Relaxed crystal structures

Er3Al5O12 (Ia-3d), relaxed in r2SCANh:
{"group": "Ia-3d", "cell": {"a": 11.905}, "sites": [["Er", "24c", 0.125, 0, 0.25], ["Al", "16a", 0, 0, 0], ["Al", "24d", 0.375, 0, 0.25], ["O", "96h", 0.0301, 0.0517, 0.6493]]}

Sc3Ga5O12 (Ia-3d), relaxed in r2SCANh:
{"group": "Ia-3d", "cell": {"a": 11.919}, "sites": [["Sc", "24c", 0.125, 0, 0.25], ["Ga", "16a", 0, 0, 0], ["Ga", "24d", 0.375, 0, 0.25], ["O", "96h", 0.0243, 0.0595, 0.6519]]}

Sc3Al5O12 (Ia-3d), relaxed in r2SCANh:
{"group": "Ia-3d", "cell": {"a": 11.643}, "sites": [["Sc", "24c", 0.125, 0, 0.25], ["Al", "16a", 0, 0, 0], ["Al", "24d", 0.375, 0, 0.25], ["O", "96h", 0.0273, 0.0547, 0.6508]]}

Y3In5O12 (Ia-3d), relaxed in r2SCANh:
{"group": "Ia-3d", "cell": {"a": 12.969}, "sites": [["Y", "24c", 0.125, 0, 0.25], ["In", "16a", 0, 0, 0], ["In", "24d", 0.375, 0, 0.25], ["O", "96h", 0.021, 0.0638, 0.6524]]}

Y2O3 (Ia-3), relaxed in r2SCANh:
{"group": "Ia-3", "cell": {"a": 10.594}, "sites": [["Y", "8b", 0.25, 0.25, 0.25], ["Y", "24d", 0.4672, 0, 0.25], ["O", "48e", 0.3906, 0.1517, 0.3801]]}
